Relaxed point defects in Cd5Se4S (P3m1)

Each is one defect in a periodic cell, named by the atoms that it adds and removes. Nearby atoms may have rearranged, and its site needn't be the most stable one. Unless it was free, the lattice is the bulk crystal's, which may come from another functional.

As in place of one S atom (AsCd40S7Se32, charge +1), relaxed in r2SCAN+rVV10:
80
Lattice="8.5622 0 0 4.2811 7.4151 0 0 0 34.9162" pbc="T T T"
Cd 0.347 0.192 0.109
Cd 6.726 3.945 0.099
S 4.536 2.61 0.615
S 10.945 6.343 0.614
S 6.715 6.364 0.802
As 8.929 2.712 1.048
Cd 3.935 2.287 3.019
Cd 10.384 5.971 3.02
Se 10.052 3.331 3.215
Cd 6.297 6.075 3.247
Cd 7.67 1.932 3.402
Se 5.919 3.649 4.243
Se 12.563 6.977 4.243
Se 8.433 7.339 4.161
Cd 8.49 7.39 6.802
Cd 6.315 3.711 6.864
Cd 12.785 7.337 6.861
S 8.438 2.405 7.517
S 4.21 2.394 7.628
Cd 10.624 3.677 7.571
S 6.358 6.148 7.568
S 10.592 6.175 7.625
Cd 8.369 2.349 10.116
Cd 6.304 6.095 10.116
Cd 4.222 2.334 10.208
Cd 10.573 6.177 10.208
Se 10.585 3.631 10.888
Se 6.325 3.66 11.053
Se 8.424 7.322 11.099
Se 12.766 7.343 11.05
Cd 10.7 3.72 13.593
Cd 0.028 0.027 13.718
Cd 6.446 3.742 13.72
Cd 4.302 0.026 13.761
Se 4.261 2.51 14.535
Se 10.717 6.157 14.534
Se 8.576 2.49 14.561
Se 6.422 6.192 14.598
Cd 4.218 2.437 17.197
Cd 8.518 2.431 17.225
Cd 10.654 6.122 17.197
Cd 6.366 6.133 17.256
Se 6.381 3.665 18.093
Se 10.669 3.68 18.103
Se 8.539 7.392 18.077
Se 12.795 7.387 18.095
Cd 0.056 0.052 20.74
Cd 4.356 0.058 20.721
Cd 2.213 3.766 20.745
Cd 6.481 3.752 20.739
Se 4.328 2.505 21.64
Se 8.615 2.513 21.619
Se 6.475 6.22 21.6
Se 10.747 6.22 21.642
Cd 6.408 6.157 24.232
Cd 4.255 2.438 24.277
Cd 8.552 2.451 24.252
Cd 10.675 6.147 24.278
Se 6.425 3.703 25.143
Se 4.288 7.405 25.142
Se 2.141 3.695 25.192
Se 8.554 7.399 25.186
Cd 0.159 0.097 27.754
Cd 4.405 0.089 27.809
Cd 2.286 3.807 27.817
Cd 6.572 3.818 27.755
Se 8.678 2.547 28.694
Se 4.431 2.559 28.688
Se 6.529 6.251 28.74
Se 10.843 6.282 28.686
Cd 4.454 2.514 31.306
Cd 8.646 2.499 31.302
Cd 10.841 6.285 31.303
Cd 6.443 6.175 31.361
Se 2.283 3.779 32.096
Se 4.366 0.037 32.157
Se 0.12 0.099 32.387
Se 6.58 3.744 32.382
Cd 4.569 0.176 34.741
Cd 2.474 3.914 34.667

As in place of one S atom (AsCd40S7Se32, charge -1), relaxed in r2SCAN+rVV10:
80
Lattice="8.5622 0 0 4.2811 7.4151 0 0 0 34.9162" pbc="T T T"
Cd 0.046 0.045 0.029
Cd 2.179 3.739 0.024
Cd 6.475 3.737 0.027
S 4.307 2.483 0.677
S 8.591 2.493 0.728
S 6.455 6.201 0.681
S 10.723 6.202 0.676
Cd 4.229 2.418 3.243
Cd 6.382 6.138 3.246
Cd 10.644 6.138 3.241
Cd 8.513 2.43 3.317
Se 2.13 3.691 4.109
Se 6.363 3.687 4.102
Se 12.808 7.359 4.098
Se 8.531 7.386 4.16
Cd 4.312 0.029 6.849
Cd 8.595 0.08 6.801
Cd 2.18 3.737 6.818
Cd 6.499 3.736 6.807
S 4.319 2.491 7.523
As 8.612 2.516 7.51
S 6.417 6.196 7.508
S 10.734 6.206 7.519
Cd 4.223 2.446 10.037
Cd 8.495 2.42 10.034
Cd 6.341 6.118 10.026
Cd 10.671 6.115 10.035
Se 6.369 3.682 11.039
Se 10.677 3.68 11.036
Se 8.526 7.379 10.957
Se 12.804 7.372 11.04
Cd 0.06 0.04 13.629
Cd 4.341 0.051 13.561
Cd 2.23 3.775 13.623
Cd 6.469 3.77 13.628
Se 8.61 2.513 14.548
Se 4.327 2.486 14.575
Se 6.476 6.225 14.574
Se 10.728 6.227 14.575
Cd 8.509 2.425 17.147
Cd 4.225 2.415 17.176
Cd 6.368 6.132 17.176
Cd 10.642 6.133 17.175
Se 6.389 3.672 18.103
Se 10.666 3.675 18.106
Se 8.524 7.381 18.122
Se 12.806 7.388 18.103
Cd 4.337 0.05 20.731
Cd 0.056 0.051 20.715
Cd 2.195 3.756 20.717
Cd 6.479 3.757 20.715
Se 4.319 2.508 21.646
Se 8.599 2.505 21.643
Se 6.456 6.211 21.645
Se 10.743 6.211 21.646
Cd 4.226 2.424 24.269
Cd 8.506 2.424 24.267
Cd 6.365 6.131 24.269
Cd 10.647 6.132 24.27
Se 6.385 3.676 25.18
Se 10.665 3.676 25.179
Se 8.525 7.384 25.181
Se 12.807 7.384 25.18
Cd 0.055 0.046 27.818
Cd 4.336 0.047 27.821
Cd 2.194 3.754 27.817
Cd 6.476 3.754 27.818
Se 4.317 2.505 28.719
Se 8.598 2.502 28.72
Se 6.457 6.21 28.72
Se 10.74 6.21 28.72
Cd 4.232 2.437 31.373
Cd 8.513 2.428 31.373
Cd 6.368 6.133 31.374
Cd 10.66 6.135 31.374
Se 8.53 7.388 32.237
Se 6.392 3.678 32.265
Se 10.669 3.679 32.262
Se 12.812 7.389 32.267
Cd 4.326 0.034 34.906

As in place of one S atom (AsCd90S17Se72, atomic moments summing to 0.6 μB), relaxed in r2SCAN+rVV10:
180
Lattice="12.8433 0 0 6.4217 11.1226 0 0 0 34.9162" pbc="T T T"
Cd 0.021 0.02 0.014
Cd 4.301 0.003 0.004
Cd 8.585 0.016 0.025
Cd 2.159 3.719 0.04
Cd 6.456 3.718 0.004
Cd 10.729 3.718 0.013
Cd 4.305 7.44 0.003
Cd 8.585 7.428 0.027
Cd 12.854 7.433 0.006
S 4.312 2.476 0.706
S 8.59 2.485 0.748
S 6.436 6.189 0.719
S 10.722 6.185 0.743
S 15.001 6.205 0.706
S 8.577 9.901 0.739
S 12.862 9.899 0.736
S 17.147 9.905 0.744
S 12.859 2.482 0.758
Cd 4.324 2.455 3.241
Cd 14.991 6.221 3.241
Cd 8.595 2.47 3.288
Cd 12.86 2.474 3.303
Cd 6.418 6.175 3.255
Cd 10.706 6.153 3.283
Cd 8.547 9.892 3.277
Cd 12.839 9.882 3.275
Cd 17.138 9.907 3.284
Se 2.194 3.737 4.085
Se 0.01 0.009 4.232
Se 4.281 -0.001 4.171
Se 8.564 -0.001 4.184
Se 6.447 3.711 4.163
Se 10.724 3.704 4.242
Se 4.297 7.431 4.163
Se 8.565 7.412 4.158
Se 12.844 7.414 4.174
Cd 2.204 3.751 6.728
Cd 4.318 0.017 6.818
Cd 8.609 0.028 6.834
Cd 6.45 3.724 6.809
Cd 4.306 7.438 6.809
Cd 8.557 7.418 6.801
Cd 12.874 7.444 6.821
Cd 10.705 3.798 6.926
Cd 6.5 11.09 6.914
S 4.324 2.488 7.513
As 12.903 2.508 7.536
S 6.431 6.188 7.545
S 15.018 6.215 7.515
S 12.88 9.912 7.545
S 8.565 2.495 7.563
S 10.705 6.265 7.568
S 8.634 9.853 7.565
S 17.147 9.882 7.56
Cd 4.199 2.446 10.038
Cd 14.923 6.121 10.04
Cd 8.461 2.458 10.092
Cd 6.386 6.159 10.08
Cd 10.667 6.181 10.096
Cd 17.062 9.808 10.089
Cd 8.542 9.86 10.094
Cd 12.812 9.869 10.078
Cd 12.604 2.344 10.18
Se 14.841 3.626 10.893
Se 6.322 3.692 10.995
Se 17.062 7.341 10.996
Se 8.519 7.394 11.012
Se 12.822 7.399 10.99
Se 10.677 11.113 10.99
Se 14.957 11.108 10.994
Se 10.572 3.727 11.057
Se 6.37 11.012 11.05
Cd 14.935 3.687 13.545
Cd 4.28 0.008 13.632
Cd 8.557 0.002 13.632
Cd 6.399 3.714 13.635
Cd 8.556 7.419 13.647
Cd 12.843 7.419 13.631
Cd 17.115 7.404 13.635
Cd 10.661 3.717 13.702
Cd 19.246 11.094 13.695
Se 4.234 2.485 14.507
Se 12.816 2.462 14.535
Se 14.968 6.141 14.507
Se 6.411 6.178 14.549
Se 12.833 9.885 14.538
Se 8.517 2.461 14.566
Se 10.697 6.195 14.56
Se 8.566 9.885 14.559
Se 17.09 9.862 14.565
Cd 4.229 2.454 17.149
Cd 14.943 6.142 17.149
Cd 8.513 2.446 17.21
Cd 12.809 2.45 17.184
Cd 6.384 6.156 17.19
Cd 10.669 6.165 17.204
Cd 8.534 9.863 17.202
Cd 12.806 9.864 17.18
Cd 17.081 9.855 17.209
Se 6.37 3.686 18.088
Se 10.669 3.688 18.087
Se 14.949 3.688 18.091
Se 8.527 7.395 18.102
Se 12.825 7.396 18.086
Se 17.08 7.381 18.088
Se 10.677 11.117 18.086
Se 14.947 11.1 18.104
Se 19.232 11.103 18.088
Cd 0.007 0.01 20.734
Cd 4.291 0.015 20.731
Cd 8.567 0.008 20.748
Cd 2.149 3.718 20.736
Cd 6.421 3.716 20.733
Cd 10.71 3.717 20.733
Cd 4.284 7.419 20.733
Cd 8.568 7.425 20.746
Cd 12.857 7.424 20.731
Se 4.281 2.477 21.65
Se 8.561 2.481 21.641
Se 12.845 2.478 21.642
Se 6.421 6.183 21.644
Se 10.71 6.185 21.64
Se 14.985 6.182 21.65
Se 8.567 9.897 21.641
Se 12.842 9.89 21.646
Se 17.129 9.888 21.642
Cd 4.257 2.454 24.295
Cd 8.537 2.456 24.286
Cd 12.82 2.454 24.287
Cd 6.396 6.16 24.29
Cd 10.682 6.161 24.286
Cd 14.96 6.161 24.295
Cd 8.54 9.871 24.287
Cd 12.818 9.868 24.292
Cd 17.102 9.866 24.288
Se 6.403 3.693 25.197
Se 10.684 3.694 25.19
Se 14.964 3.693 25.196
Se 8.543 7.401 25.186
Se 12.824 7.401 25.197
Se 17.105 7.401 25.198
Se 10.683 11.108 25.198
Se 14.966 11.109 25.187
Se 19.246 11.109 25.191
Cd 0.018 0.014 27.834
Cd 4.298 0.015 27.841
Cd 8.58 0.014 27.83
Cd 2.158 3.721 27.839
Cd 6.437 3.72 27.84
Cd 10.721 3.721 27.833
Cd 4.297 7.427 27.842
Cd 8.579 7.428 27.829
Cd 12.862 7.427 27.84
Se 4.293 2.482 28.747
Se 8.577 2.48 28.738
Se 12.856 2.481 28.74
Se 6.437 6.189 28.739
Se 10.713 6.188 28.738
Se 14.996 6.187 28.746
Se 8.573 9.894 28.738
Se 12.859 9.897 28.738
Se 17.137 9.898 28.738
Cd 4.265 2.463 31.392
Cd 8.556 2.457 31.38
Cd 12.837 2.463 31.383
Cd 6.416 6.171 31.383
Cd 10.687 6.168 31.38
Cd 14.972 6.163 31.392
Cd 8.548 9.872 31.381
Cd 12.837 9.878 31.38
Cd 17.112 9.882 31.381
Se 6.42 3.7 32.273
Se 10.698 3.701 32.282
Se 14.975 3.699 32.3
Se 8.558 7.409 32.292
Se 12.833 7.409 32.275
Se 17.12 7.412 32.272
Se 10.696 11.111 32.274
Se 14.978 11.116 32.291
Se 19.259 11.118 32.283
